Relaxed crystal structures

MgZnGeS4 (I-4), relaxed in r2SCAN:
{"group": "I-4", "cell": {"a": 5.223, "c": 11.2}, "sites": [["Ge", "2a", 0, 0, 0], ["Zn", "2b", 0, 0, 0.5], ["Mg", "2c", 0, 0.5, 0.25], ["S", "8g", 0.2552, 0.2238, 0.1211]]}

MgZnGeS4 (I-4), relaxed in r2SCAN:
{"group": "I-4", "cell": {"a": 5.403, "c": 10.445}, "sites": [["Ge", "2a", 0, 0, 0], ["Mg", "2b", 0, 0, 0.5], ["Zn", "2c", 0, 0.5, 0.25], ["S", "8g", 0.2389, 0.2238, 0.1302]]}

Mg3ZnS4 (Pmn21), no spin, relaxed in r2SCAN:
{"group": "Pmn2_1", "cell": {"a": 7.935, "b": 6.871, "c": 6.408}, "sites": [["Zn", "2a", 0, 0.1684, 0], ["Mg", "2a", 0, 0.8381, 0.4978], ["Mg", "4b", 0.2489, 0.6683, -0.0012], ["S", "2a", 0, 0.1706, 0.3663], ["S", "2a", 0, 0.8453, 0.8805], ["S", "4b", 0.2565, 0.6705, 0.3813]]}
